Relaxed structures: Ba0.5Pb0.5SnO3/YInO3 on YInO3(001)

Each layer is strained to the substrate's lattice, and an alloy is one ordered cell. In a superlattice, the layers' middles were held while the interfaces relaxed.

Bulk Ba0.5Pb0.5SnO3, strained in its (001) plane, started from a⁻a⁻c⁺ tilts (Ba0.5Pb0.5SnO3), relaxed in r2SCAN:
{"group": "P2_1/m", "cell": {"a": 5.676, "b": 8.406, "c": 5.676, "beta": 90.0}, "sites": [["Ba", "2e", 0.492, 0.25, 0.008], ["O", "2e", 0.0151, 0.75, 0.0342], ["O", "2e", 0.4654, 0.75, 0.4853], ["O", "4f", 0.2173, 0.0163, 0.2827], ["O", "4f", 0.2815, 0.0002, 0.7815], ["Pb", "2e", 0.0219, 0.75, 0.4778], ["Sn", "2a", 0, 0, 0], ["Sn", "2d", 0.5, 0, 0.5]]}

Bulk Ba0.5Pb0.5SnO3, strained in its (001) plane, started from a⁻a⁻c⁻ tilts (Ba0.5Pb0.5SnO3), relaxed in r2SCAN:
{"group": "P2/c", "cell": {"a": 5.676, "b": 5.676, "c": 8.4, "beta": 90.19}, "sites": [["Ba", "2e", 0, 0.4975, 0.75], ["O", "2e", 0, 0.0105, 0.25], ["O", "2f", 0.5, 0.4699, 0.25], ["O", "4g", 0.214, 0.2863, 0.5043], ["O", "4g", 0.2891, 0.2111, 0.9941], ["Pb", "2f", 0.5, 0.0187, 0.25], ["Sn", "2a", 0, 0, 0], ["Sn", "2b", 0.5, 0.5, 0]]}

Bulk YInO3, strained in its (001) plane, started from a⁻a⁻c⁻ tilts (YInO3), relaxed in r2SCAN:
{"group": "Imma", "cell": {"a": 5.676, "b": 8.319, "c": 5.676}, "sites": [["In", "4a", 0, 0, 0], ["O", "4e", 0, 0.25, 0.8518], ["O", "8g", 0.25, 0.0848, 0.25], ["Y", "4e", 0, 0.25, 0.4623]]}

A superlattice of the two layers (5 Ba, 13 In, 72 O, 6 Pb, 11 Sn and 13 Y atoms), relaxed in r2SCAN:
120
Lattice="5.676 0 0 0 5.676 0 0 -0.0783 49.3472" pbc="T T T"
O 3.859 0.938 0.089
O 4.786 3.817 0.219
O 0.151 0.066 2.073
O 2.545 2.824 2.125
Ba 2.821 5.624 2.136
Pb 0.076 2.787 2.197
O 4.093 4.382 4.119
O 4.395 1.545 4.153
Sn 2.812 2.808 4.202
Sn 5.668 5.659 4.203
O 1.582 1.209 4.313
O 1.21 4.046 4.291
O 3.012 2.845 6.302
Pb 5.568 2.923 6.316
O 5.59 5.517 6.31
Ba 2.825 5.659 6.298
O 4.051 1.186 8.436
O 1.198 1.612 8.35
Sn 2.838 2.81 8.4
O 4.478 4.007 8.45
O 1.625 4.433 8.364
Sn 0 5.648 8.4
Pb 0.106 2.802 10.5
O 2.667 2.802 10.5
O 0.06 5.64 10.5
Ba 2.852 5.64 10.5
O 1.625 1.172 12.636
O 4.478 1.598 12.55
Sn 2.838 2.795 12.6
O 1.198 3.992 12.649
O 4.051 4.419 12.564
Sn 0 5.633 12.6
O 3.009 2.788 14.7
Pb 5.57 2.788 14.7
Ba 2.824 5.626 14.7
O 5.616 5.626 14.7
O 1.603 4.386 16.735
O 1.22 1.548 16.762
Sn 2.828 2.78 16.799
O 4.45 3.993 16.825
Sn 5.669 5.617 16.795
O 4.06 1.169 16.86
O 2.628 2.817 18.91
Pb 0.084 2.868 18.859
O 0.052 5.436 18.911
Ba 2.834 5.63 18.911
O 4.479 1.594 20.667
Sn 2.831 2.771 21.003
Sn 5.645 5.608 21.003
O 1.128 3.915 21.06
O 1.7 1.017 21.213
O 3.868 4.526 21.156
Y 3.007 0.141 23.033
O 5.257 0.178 23.011
O 3.102 2.402 23.012
Pb 5.598 2.718 23.126
O 1.956 4.682 24.544
O 0.915 1.842 24.941
In 0.13 5.554 25.142
In 2.77 2.777 25.15
O 3.915 0.999 25.475
O 4.567 3.9 25.617
Y 3.017 5.304 27.038
Y 5.609 2.433 27.054
O 0.854 0.294 27.159
O 2.056 3.216 27.157
O 4.01 1.095 28.41
O 4.592 3.913 28.47
In 2.882 2.793 29.141
In 0.023 5.615 29.142
O 1.15 1.659 29.767
O 1.739 4.489 29.807
Y 2.723 0.26 31.186
O 3.676 2.368 31.158
Y 0.142 3.1 31.159
O 4.865 5.214 31.158
O 1.08 1.678 32.604
O 1.758 4.516 32.604
In 2.838 2.76 33.195
In 0 5.598 33.195
O 3.918 1.004 33.786
O 4.596 3.842 33.786
O 0.806 0.314 35.214
Y 5.575 2.431 35.214
O 2.032 3.152 35.214
Y 2.939 5.269 35.214
O 3.918 1.004 36.642
O 4.596 3.842 36.642
In 2.838 2.76 37.233
In 0 5.598 37.233
O 1.08 1.678 37.824
O 1.758 4.516 37.824
Y 2.737 0.251 39.252
O 3.644 2.368 39.252
Y 0.101 3.089 39.252
O 4.87 5.206 39.252
O 1.086 1.679 40.678
O 1.76 4.515 40.674
In 2.837 2.764 41.269
In 0.015 5.6 41.27
O 3.942 1.021 41.867
O 4.592 3.855 41.857
O 0.845 0.327 43.287
Y 5.559 2.432 43.281
O 2.023 3.164 43.288
Y 2.984 5.272 43.292
O 3.965 1.023 44.705
O 4.591 3.871 44.688
In 2.828 2.762 45.285
In 0.055 5.589 45.29
O 1.117 1.65 45.967
O 1.77 4.496 45.956
O 3.609 2.43 47.268
O 4.969 5.239 47.313
Y 2.77 0.274 47.367
Y 0.099 3.065 47.386
O 1.131 1.529 48.837
O 1.664 4.466 48.844
In 2.926 2.78 49.326
Sn 5.617 5.59 49.307
